Relaxed surfaces of Zn2V3Ga2Al5 (P4/mmm)

Miller indices refer to the conventional cell with roughly a = 3.7 Å, c = 12.3 Å. A slab's termination, or an adsorbate's site, needn't be the most stable one. Unless it was free, the lattice is the bulk crystal's, which may come from another functional.

A (113) slab (20 Al, 8 Ga, 12 V and 8 Zn atoms), relaxed in RPBE:
48
Lattice="5.357 0 0 2.6785 14.8456 0 0 0 21.3989" pbc="T T F"
Zn 4.021 12.666 7.019
Zn 6.693 12.666 7.019
Ga 5.357 0.348 7.066
Al 5.357 5.29 7.144
Ga 5.357 10.236 7.076
Al 1.387 2.822 7.262
Al 3.97 2.822 7.262
Al 3.976 7.777 7.345
Al 6.738 7.777 7.345
V 2.678 0.251 7.436
V 2.678 5.222 7.479
V 2.678 10.193 7.517
Al 1.334 1.309 9.523
Al 4.023 1.309 9.523
V 5.357 3.803 9.54
Zn 4.039 11.211 9.508
Zn 6.675 11.211 9.508
Ga 5.357 13.598 9.476
V 2.679 13.663 9.483
Al 2.679 3.767 9.624
Al 1.332 6.266 9.593
Al 4.025 6.266 9.593
V 5.357 8.748 9.673
Ga 2.678 8.757 9.676
Ga 2.679 12.235 11.723
V 5.357 12.244 11.726
Al 5.357 2.38 11.775
Al 4.025 14.727 11.806
Al 6.689 14.727 11.806
V 2.678 2.344 11.859
Al 1.345 4.838 11.876
Al 4.012 4.838 11.876
V 2.678 7.329 11.916
Ga 5.357 7.394 11.923
Zn 4.039 9.781 11.891
Zn 6.675 9.781 11.891
V 5.357 0.924 13.92
V 2.679 10.799 13.882
V 5.357 5.896 13.963
Al 1.292 3.325 14.137
Al 4.065 3.325 14.137
Al 3.976 13.215 14.054
Al 6.738 13.215 14.054
Al 2.679 0.857 14.255
Ga 2.679 5.798 14.333
Ga 5.357 10.757 14.323
Zn 4.021 8.327 14.38
Zn 6.693 8.327 14.38

A (113) slab with H added as an adsorbate (20 Al, 8 Ga, 1 H, 12 V and 8 Zn atoms), relaxed in RPBE with the first 24 atoms held:
49
Lattice="5.357 0 0 2.6785 14.8456 0 0 0 21.3989" pbc="T T F"
Ga 5.357 0.348 5.816
Ga 5.357 10.236 5.826
Zn 4.021 12.666 5.769
Zn 6.692 12.666 5.769
Al 5.357 5.29 5.894
Al 1.387 2.822 6.012
Al 3.97 2.822 6.012
Al 3.976 7.777 6.095
Al 6.738 7.777 6.095
V 2.678 0.251 6.186
V 2.678 5.222 6.229
V 2.678 10.193 6.267
Ga 5.357 13.598 8.226
V 2.678 13.663 8.233
Al 1.334 1.309 8.273
Al 4.023 1.309 8.273
V 5.357 3.803 8.29
Al 1.332 6.266 8.343
Al 4.025 6.266 8.343
Zn 4.039 11.211 8.258
Zn 6.675 11.211 8.258
Al 2.678 3.767 8.374
V 5.357 8.748 8.423
Ga 2.678 8.757 8.426
Al 5.357 2.375 10.525
Ga 2.679 12.231 10.472
V 5.357 12.238 10.481
V 2.678 2.34 10.61
Al 1.343 4.835 10.624
Al 4.014 4.835 10.624
Zn 4.045 9.782 10.621
Zn 6.669 9.782 10.621
Al 4.025 14.724 10.555
Al 6.689 14.724 10.555
V 2.679 7.325 10.694
Ga 5.357 7.391 10.655
V 2.678 10.774 12.619
V 5.357 0.917 12.672
V 5.357 5.91 12.719
Al 3.974 13.208 12.804
Al 6.74 13.208 12.805
Al 1.29 3.314 12.886
Al 4.067 3.314 12.887
Al 2.678 0.847 13.008
Ga 2.678 5.755 13.055
Zn 3.946 8.386 13.084
Zn 6.768 8.386 13.084
Ga 5.357 10.771 13.061
H 5.357 7.394 13.828

A (113) slab with H added as an adsorbate (20 Al, 8 Ga, 1 H, 12 V and 8 Zn atoms), relaxed in RPBE with the first 24 atoms held:
49
Lattice="5.357 0 0 2.6785 14.8456 0 0 0 21.3989" pbc="T T F"
Ga 5.357 0.348 5.816
Ga 5.357 10.236 5.826
Zn 4.021 12.666 5.769
Zn 6.693 12.666 5.769
Al 5.357 5.29 5.894
Al 1.387 2.822 6.012
Al 3.97 2.822 6.012
Al 3.976 7.777 6.095
Al 6.738 7.777 6.095
V 2.678 0.251 6.186
V 2.678 5.222 6.229
V 2.678 10.193 6.267
Ga 5.357 13.598 8.226
V 2.679 13.663 8.233
Al 1.334 1.309 8.273
Al 4.023 1.309 8.273
V 5.357 3.803 8.29
Al 1.332 6.266 8.343
Al 4.025 6.266 8.343
Zn 4.039 11.211 8.258
Zn 6.675 11.211 8.258
Al 2.679 3.767 8.374
V 5.357 8.748 8.423
Ga 2.678 8.757 8.426
Al 5.358 2.38 10.526
Ga 2.679 12.237 10.468
V 5.357 12.236 10.453
V 2.679 2.34 10.612
Al 1.345 4.84 10.626
Al 4.013 4.84 10.626
Zn 4.036 9.785 10.641
Zn 6.678 9.784 10.641
Al 4.032 14.724 10.563
Al 6.682 14.724 10.563
V 2.679 7.331 10.666
Ga 5.357 7.399 10.67
V 2.678 10.825 12.635
V 5.357 0.928 12.703
V 5.357 5.908 12.713
Al 3.978 13.237 12.81
Al 6.735 13.238 12.81
Al 1.293 3.331 12.89
Al 4.065 3.332 12.89
Al 2.678 0.869 13.067
Ga 2.679 5.807 13.077
Zn 4.023 8.342 13.123
Zn 6.691 8.342 13.122
Ga 5.356 10.782 13.069
H 5.358 0.379 14.305
